Relaxed structures: FrAgCu2Se2

Biaxial strain was applied to FrAgCu2Se2 in the (010) plane. Positive strain is tensile. Indices refer to the conventional cell of the ordered crystal (C2/m). The atoms and the rest of the lattice relaxed, so that the only stress is the imposed one.

FrAgCu2Se2 (C2/m), relaxed in PBEsol (our DFT code):
{"group": "C2/m", "cell": {"a": 9.804, "b": 5.284, "c": 7.123, "beta": 91.12}, "sites": [["Ag", "2d", 0, 0.5, 0.5], ["Cu", "4f", 0.25, 0.25, 0.5], ["Fr", "2a", 0, 0, 0], ["Se", "4i", 0.1812, 0.5, 0.2568]]}

FrAgCu2Se2 (C2/m), relaxed in r2SCAN+D3(BJ) (our DFT code):
{"group": "C2/m", "cell": {"a": 9.882, "b": 5.278, "c": 7.132, "beta": 91.1}, "sites": [["Ag", "2d", 0, 0.5, 0.5], ["Cu", "4f", 0.25, 0.25, 0.5], ["Fr", "2a", 0, 0, 0], ["Se", "4i", 0.1826, 0.5, 0.2559]]}

FrAgCu2Se2 (C2/m), relaxed in TM (VASP):
{"group": "C2/m", "cell": {"a": 9.871, "b": 5.212, "c": 7.045, "beta": 90.52}, "sites": [["Ag", "2d", 0, 0.5, 0.5], ["Cu", "4f", 0.25, 0.25, 0.5], ["Fr", "2a", 0, 0, 0], ["Se", "4i", 0.1826, 0.5, 0.2507]]}

FrAgCu2Se2 (C2/m), -2% biaxial strain in the (010) plane, relaxed in r2SCAN (our DFT code):
{"group": "C2/m", "cell": {"a": 9.733, "b": 5.436, "c": 7.138, "beta": 91.43}, "sites": [["Ag", "2d", 0, 0.5, 0.5], ["Cu", "4f", 0.25, 0.25, 0.5], ["Fr", "2a", 0, 0, 0], ["Se", "4i", 0.1845, 0.5, 0.2578]]}

FrAgCu2Se2 (C2/m), -2% biaxial strain in the (010) plane, relaxed in PBEsol (our DFT code):
{"group": "C2/m", "cell": {"a": 9.608, "b": 5.364, "c": 6.981, "beta": 91.13}, "sites": [["Ag", "2d", 0, 0.5, 0.5], ["Cu", "4f", 0.25, 0.25, 0.5], ["Fr", "2a", 0, 0, 0], ["Se", "4i", 0.1836, 0.5, 0.2523]]}

FrAgCu2Se2 (C2/m), -2% biaxial strain in the (010) plane, relaxed in r2SCAN+D3(BJ) (our DFT code):
{"group": "C2/m", "cell": {"a": 9.68, "b": 5.361, "c": 6.994, "beta": 91.12}, "sites": [["Ag", "2d", 0, 0.5, 0.5], ["Cu", "4f", 0.25, 0.25, 0.5], ["Fr", "2a", 0, 0, 0], ["Se", "4i", 0.1846, 0.5, 0.2516]]}

FrAgCu2Se2 (C2/m), -2% biaxial strain in the (010) plane, relaxed in TM (VASP):
{"group": "C2/m", "cell": {"a": 9.66, "b": 5.294, "c": 6.904, "beta": 90.63}, "sites": [["Ag", "2d", 0, 0.5, 0.5], ["Cu", "4f", 0.25, 0.25, 0.5], ["Fr", "2a", 0, 0, 0], ["Se", "4i", 0.1841, 0.5, 0.246]]}

FrAgCu2Se2 (C2/m), -1% biaxial strain in the (010) plane, relaxed in r2SCAN (our DFT code):
{"group": "C2/m", "cell": {"a": 9.832, "b": 5.382, "c": 7.21, "beta": 91.43}, "sites": [["Ag", "2d", 0, 0.5, 0.5], ["Cu", "4f", 0.25, 0.25, 0.5], ["Fr", "2a", 0, 0, 0], ["Se", "4i", 0.1833, 0.5, 0.2597]]}

FrAgCu2Se2 (C2/m), -1% biaxial strain in the (010) plane, relaxed in PBEsol (our DFT code):
{"group": "C2/m", "cell": {"a": 9.706, "b": 5.314, "c": 7.052, "beta": 91.13}, "sites": [["Ag", "2d", 0, 0.5, 0.5], ["Cu", "4f", 0.25, 0.25, 0.5], ["Fr", "2a", 0, 0, 0], ["Se", "4i", 0.1823, 0.5, 0.2543]]}

FrAgCu2Se2 (C2/m), -1% biaxial strain in the (010) plane, relaxed in r2SCAN+D3(BJ) (our DFT code):
{"group": "C2/m", "cell": {"a": 9.779, "b": 5.316, "c": 7.065, "beta": 91.12}, "sites": [["Ag", "2d", 0, 0.5, 0.5], ["Cu", "4f", 0.25, 0.25, 0.5], ["Fr", "2a", 0, 0, 0], ["Se", "4i", 0.1836, 0.5, 0.2537]]}

FrAgCu2Se2 (C2/m), -1% biaxial strain in the (010) plane, relaxed in TM (VASP):
{"group": "C2/m", "cell": {"a": 9.758, "b": 5.248, "c": 6.975, "beta": 90.63}, "sites": [["Ag", "2d", 0, 0.5, 0.5], ["Cu", "4f", 0.25, 0.25, 0.5], ["Fr", "2a", 0, 0, 0], ["Se", "4i", 0.1834, 0.5, 0.2482]]}

FrAgCu2Se2 (C2/m), +1% biaxial strain in the (010) plane, relaxed in r2SCAN (our DFT code):
{"group": "C2/m", "cell": {"a": 10.031, "b": 5.309, "c": 7.356, "beta": 91.43}, "sites": [["Ag", "2d", 0, 0.5, 0.5], ["Cu", "4f", 0.25, 0.25, 0.5], ["Fr", "2a", 0, 0, 0], ["Se", "4i", 0.1809, 0.5, 0.2643]]}

FrAgCu2Se2 (C2/m), +1% biaxial strain in the (010) plane, relaxed in PBEsol (our DFT code):
{"group": "C2/m", "cell": {"a": 9.902, "b": 5.255, "c": 7.194, "beta": 91.13}, "sites": [["Ag", "2d", 0, 0.5, 0.5], ["Cu", "4f", 0.25, 0.25, 0.5], ["Fr", "2a", 0, 0, 0], ["Se", "4i", 0.18, 0.5, 0.2594]]}

FrAgCu2Se2 (C2/m), +1% biaxial strain in the (010) plane, relaxed in r2SCAN+D3(BJ) (our DFT code):
{"group": "C2/m", "cell": {"a": 9.976, "b": 5.24, "c": 7.208, "beta": 91.12}, "sites": [["Ag", "2d", 0, 0.5, 0.5], ["Cu", "4f", 0.25, 0.25, 0.5], ["Fr", "2a", 0, 0, 0], ["Se", "4i", 0.1815, 0.5, 0.2582]]}

FrAgCu2Se2 (C2/m), +1% biaxial strain in the (010) plane, relaxed in TM (VASP):
{"group": "C2/m", "cell": {"a": 9.955, "b": 5.184, "c": 7.116, "beta": 90.63}, "sites": [["Ag", "2d", 0, 0.5, 0.5], ["Cu", "4f", 0.25, 0.25, 0.5], ["Fr", "2a", 0, 0, 0], ["Se", "4i", 0.1816, 0.5, 0.2531]]}

FrAgCu2Se2 (C2/m), +2% biaxial strain in the (010) plane, relaxed in r2SCAN (our DFT code):
{"group": "C2/m", "cell": {"a": 10.13, "b": 5.271, "c": 7.429, "beta": 91.43}, "sites": [["Ag", "2d", 0, 0.5, 0.5], ["Cu", "4f", 0.25, 0.25, 0.5], ["Fr", "2a", 0, 0, 0], ["Se", "4i", 0.1795, 0.5, 0.2665]]}

FrAgCu2Se2 (C2/m), +2% biaxial strain in the (010) plane, relaxed in PBEsol (our DFT code):
{"group": "C2/m", "cell": {"a": 10.0, "b": 5.214, "c": 7.266, "beta": 91.13}, "sites": [["Ag", "2d", 0, 0.5, 0.5], ["Cu", "4f", 0.25, 0.25, 0.5], ["Fr", "2a", 0, 0, 0], ["Se", "4i", 0.1786, 0.5, 0.2617]]}

FrAgCu2Se2 (C2/m), +2% biaxial strain in the (010) plane, relaxed in r2SCAN+D3(BJ) (our DFT code):
{"group": "C2/m", "cell": {"a": 10.075, "b": 5.204, "c": 7.279, "beta": 91.12}, "sites": [["Ag", "2d", 0, 0.5, 0.5], ["Cu", "4f", 0.25, 0.25, 0.5], ["Fr", "2a", 0, 0, 0], ["Se", "4i", 0.1802, 0.5, 0.2605]]}

FrAgCu2Se2 (C2/m), +2% biaxial strain in the (010) plane, relaxed in TM (VASP):
{"group": "C2/m", "cell": {"a": 10.054, "b": 5.148, "c": 7.186, "beta": 90.63}, "sites": [["Ag", "2d", 0, 0.5, 0.5], ["Cu", "4f", 0.25, 0.25, 0.5], ["Fr", "2a", 0, 0, 0], ["Se", "4i", 0.1805, 0.5, 0.2555]]}

FrAgCu2Se2 (C2/m), +2% biaxial strain in the (010) plane, other dimensions held, relaxed in r2SCAN (our DFT code):
{"group": "C2/m", "cell": {"a": 10.13, "b": 5.349, "c": 7.429, "beta": 91.43}, "sites": [["Ag", "2d", 0, 0.5, 0.5], ["Cu", "4f", 0.25, 0.25, 0.5], ["Fr", "2a", 0, 0, 0], ["Se", "4i", 0.1801, 0.5, 0.268]]}

FrAgCu2Se2 (C2/m), +2% biaxial strain in the (010) plane, other dimensions held, relaxed in PBEsol (our DFT code):
{"group": "C2/m", "cell": {"a": 10.0, "b": 5.284, "c": 7.266, "beta": 91.13}, "sites": [["Ag", "2d", 0, 0.5, 0.5], ["Cu", "4f", 0.25, 0.25, 0.5], ["Fr", "2a", 0, 0, 0], ["Se", "4i", 0.1792, 0.5, 0.263]]}

FrAgCu2Se2 (C2/m), +2% biaxial strain in the (010) plane, other dimensions held, relaxed in r2SCAN+D3(BJ) (our DFT code):
{"group": "C2/m", "cell": {"a": 10.075, "b": 5.276, "c": 7.279, "beta": 91.12}, "sites": [["Ag", "2d", 0, 0.5, 0.5], ["Cu", "4f", 0.25, 0.25, 0.5], ["Fr", "2a", 0, 0, 0], ["Se", "4i", 0.1807, 0.5, 0.2619]]}

FrAgCu2Se2 (C2/m), +2% biaxial strain in the (010) plane, other dimensions held, relaxed in TM (VASP):
{"group": "C2/m", "cell": {"a": 10.054, "b": 5.215, "c": 7.186, "beta": 90.63}, "sites": [["Ag", "2d", 0, 0.5, 0.5], ["Cu", "4f", 0.25, 0.25, 0.5], ["Fr", "2a", 0, 0, 0], ["Se", "4i", 0.1808, 0.5, 0.2566]]}
